Relaxed structures: SrAl2Ge2O8

In SrAl2Ge2O8, one O atom in 24 (2-fold site) was replaced by N or S. All runs used one cell of 39 atoms, in which the atoms and the lattice relaxed.

SrAl2Ge2O8 (P-3), relaxed in r2SCAN+D3(BJ):
{"group": "P-3", "cell": {"a": 5.301, "c": 7.735}, "sites": [["Al", "2d", "1/3", "2/3", 0.7191], ["Ge", "2d", "1/3", "2/3", 0.28], ["O", "2d", "1/3", "2/3", 0.4994], ["O", "6g", 0.0006, 0.3917, 0.1956], ["Sr", "1a", 0, 0, 0]]}

N substituting for O (2-fold site) in SrAl2Ge2O8 (P-3), 1 in 24, spin-polarized, relaxed in r2SCAN:
{"group": "R3", "cell": {"a": 9.201, "c": 23.405}, "sites": [["Al", "3a", 0, 0, 0.2434], ["Al", "3a", 0, 0, 0.5723], ["Al", "3a", 0, 0, 0.9057], ["Al", "9b", 0.0006, 0.3345, 0.7605], ["Ge", "3a", 0, 0, 0.0918], ["Ge", "3a", 0, 0, 0.427], ["Ge", "3a", 0, 0, 0.7605], ["Ge", "9b", 0.0008, 0.3339, 0.9063], ["N", "3a", 0, 0, 0.1669], ["O", "3a", 0, 0, 0.4996], ["O", "3a", 0, 0, 0.8331], ["O", "9b", 0.0006, 0.3278, 0.1669], ["O", "9b", 0.0707, 0.204, 0.2701], ["O", "9b", 0.0727, 0.2035, 0.6002], ["O", "9b", 0.0727, 0.2031, 0.9337], ["O", "9b", 0.2004, 0.4647, 0.7298], ["O", "9b", 0.2025, 0.073, 0.3993], ["O", "9b", 0.2027, 0.0723, 0.7329], ["Sr", "9b", 0.0015, 0.6673, 0.6668]]}

N substituting for O (2-fold site) in SrAl2Ge2O8 (P-3), 1 in 24, spin-polarized, relaxed in PBEsol:
{"group": "R3", "cell": {"a": 9.194, "c": 23.426}, "sites": [["Al", "3a", 0, 0, 0.2434], ["Al", "3a", 0, 0, 0.5722], ["Al", "3a", 0, 0, 0.9059], ["Al", "9b", 0.0006, 0.3325, 0.0937], ["Ge", "3a", 0, 0, 0.0918], ["Ge", "3a", 0, 0, 0.4266], ["Ge", "3a", 0, 0, 0.7603], ["Ge", "9b", 0.0011, 0.3342, 0.9065], ["N", "3a", 0, 0, 0.167], ["O", "3a", 0, 0, 0.4994], ["O", "3a", 0, 0, 0.8331], ["O", "9b", 0.0006, 0.3263, 0.1669], ["O", "9b", 0.0734, 0.2051, 0.2707], ["O", "9b", 0.0751, 0.2046, 0.6005], ["O", "9b", 0.0752, 0.2043, 0.9342], ["O", "9b", 0.2016, 0.4634, 0.7293], ["O", "9b", 0.2039, 0.4625, 0.3992], ["O", "9b", 0.204, 0.0755, 0.3988], ["Sr", "9b", 0.0017, 0.6675, 0.6669]]}

N substituting for O (2-fold site) in SrAl2Ge2O8 (P-3), 1 in 24, spin-polarized, relaxed in r2SCAN+D3(BJ):
{"group": "R3", "cell": {"a": 9.177, "c": 23.311}, "sites": [["Al", "3a", 0, 0, 0.2436], ["Al", "3a", 0, 0, 0.5725], ["Al", "3a", 0, 0, 0.9059], ["Al", "9b", 0.0005, 0.3345, 0.7603], ["Ge", "3a", 0, 0, 0.0916], ["Ge", "3a", 0, 0, 0.4268], ["Ge", "3a", 0, 0, 0.7603], ["Ge", "9b", 0.0008, 0.3339, 0.9065], ["N", "3a", 0, 0, 0.167], ["O", "3a", 0, 0, 0.4997], ["O", "3a", 0, 0, 0.8331], ["O", "9b", 0.0006, 0.3278, 0.1668], ["O", "9b", 0.0714, 0.2043, 0.2704], ["O", "9b", 0.0734, 0.2038, 0.6005], ["O", "9b", 0.0735, 0.2035, 0.9339], ["O", "9b", 0.2007, 0.4644, 0.7295], ["O", "9b", 0.2029, 0.0738, 0.3991], ["O", "9b", 0.2031, 0.073, 0.7326], ["Sr", "9b", 0.0016, 0.6674, 0.6668]]}

S substituting for O (2-fold site) in SrAl2Ge2O8 (P-3), 1 in 24, relaxed in r2SCAN:
39
Lattice="8.0425 4.562 0.0233 8.0432 -4.5632 0.0303 -5.3889 0.0064 -7.8634" pbc="T T T"
Sr 5.364 0.012 -7.823
O 1.424 -2.695 -6.497
O -1.154 -1.699 -6.27
O 4.292 -1.744 -6.321
O 2.05 0.027 -6.312
O 7.398 0.024 -6.253
O -1.104 1.829 -6.303
O 4.255 1.821 -6.261
O 1.598 2.791 -6.274
O -3.351 0.079 -6.242
Al 2.607 -1.552 -5.845
Ge 5.334 -2.978 -5.566
Al 8.01 -1.499 -5.594
Ge 2.644 1.539 -5.619
Ge 7.922 1.584 -5.626
Al 5.276 3.099 -5.578
O 5.58 -2.903 -3.873
S 2.61 -2.584 -3.897
O 8.191 -1.47 -3.901
O 2.657 1.316 -3.926
O 7.721 1.606 -3.924
O 5.18 3.125 -3.879
Al 5.423 -2.981 -2.157
Ge 8.094 -1.474 -2.204
Al 2.677 1.528 -2.224
Al 8.055 1.576 -2.229
Ge 5.356 3.055 -2.19
Ge 2.72 -1.589 -2.013
O 8.679 0.058 -1.565
O 9.112 -2.744 -1.522
O 11.782 -1.797 -1.508
O 6.49 -1.714 -1.536
O 3.265 0.003 -1.545
O 14.002 0.016 -1.514
O 6.43 1.829 -1.525
O 9.098 2.792 -1.409
O 3.903 -2.672 -1.255
Sr 5.341 0.005 0.01
Sr 16.049 0.001 0.049

S substituting for O (2-fold site) in SrAl2Ge2O8 (P-3), 1 in 24, relaxed in PBEsol:
39
Lattice="8.0231 4.558 0.038 8.0255 -4.5622 0.0427 -5.3897 0.0054 -7.8741" pbc="T T T"
Sr 5.338 0.004 -7.815
O 1.427 -2.722 -6.501
O -1.15 -1.681 -6.293
O 4.276 -1.72 -6.312
O 2.008 0.021 -6.321
O 7.35 0.014 -6.251
O -3.376 0.081 -6.259
O -1.106 1.81 -6.311
O 4.247 1.803 -6.267
O 1.591 2.798 -6.282
Al 2.584 -1.554 -5.829
Ge 5.303 -2.976 -5.556
Al 7.979 -1.505 -5.577
Ge 2.627 1.53 -5.618
Ge 7.891 1.577 -5.621
Al 5.255 3.097 -5.576
O 5.569 -2.861 -3.861
S 2.573 -2.627 -3.892
O 8.208 -1.466 -3.883
O 2.65 1.264 -3.923
O 7.648 1.609 -3.917
O 5.129 3.155 -3.873
Ge 8.077 -1.472 -2.18
Al 2.672 1.523 -2.22
Al 8.048 1.577 -2.228
Ge 5.347 3.052 -2.182
Al 5.408 -2.98 -2.144
Ge 2.717 -1.589 -2.017
O 9.085 -2.759 -1.49
O 11.747 -1.789 -1.475
O 6.463 -1.698 -1.509
O 3.285 0 -1.535
O 13.994 0.014 -1.486
O 8.68 0.063 -1.54
O 6.414 1.814 -1.511
O 9.065 2.813 -1.395
O 3.881 -2.696 -1.241
Sr 5.332 0.021 0.016
Sr 16.013 -0.005 0.075

S substituting for O (2-fold site) in SrAl2Ge2O8 (P-3), 1 in 24, relaxed in r2SCAN+D3(BJ):
39
Lattice="8.0239 4.5472 0.0248 8.0244 -4.548 0.0325 -5.3783 0.0069 -7.8289" pbc="T T T"
Sr 5.346 0.013 -7.787
O 1.416 -2.689 -6.475
O 4.279 -1.729 -6.29
O 2.034 0.024 -6.285
O -1.103 1.819 -6.282
O 1.594 2.786 -6.254
O -1.155 -1.684 -6.247
O 7.37 0.024 -6.228
O -3.354 0.082 -6.22
O 4.244 1.812 -6.24
Al 2.595 -1.551 -5.816
Al 7.989 -1.494 -5.572
Ge 2.635 1.533 -5.598
Ge 7.897 1.581 -5.604
Al 5.259 3.091 -5.556
Ge 5.319 -2.965 -5.542
O 5.572 -2.882 -3.852
S 2.598 -2.603 -3.879
O 8.184 -1.462 -3.882
O 2.651 1.303 -3.907
O 7.688 1.606 -3.904
O 5.156 3.122 -3.86
Ge 8.079 -1.468 -2.187
Al 2.673 1.522 -2.209
Al 8.038 1.573 -2.214
Ge 5.345 3.044 -2.174
Al 5.415 -2.969 -2.139
Ge 2.718 -1.589 -2.005
O 9.092 -2.739 -1.504
O 11.754 -1.788 -1.489
O 6.477 -1.702 -1.521
O 3.268 -0.001 -1.539
O 13.98 0.016 -1.499
O 8.667 0.061 -1.55
O 6.415 1.819 -1.51
O 9.078 2.789 -1.4
O 3.898 -2.666 -1.239
Sr 5.329 0.006 0.01
Sr 16.015 0.003 0.053
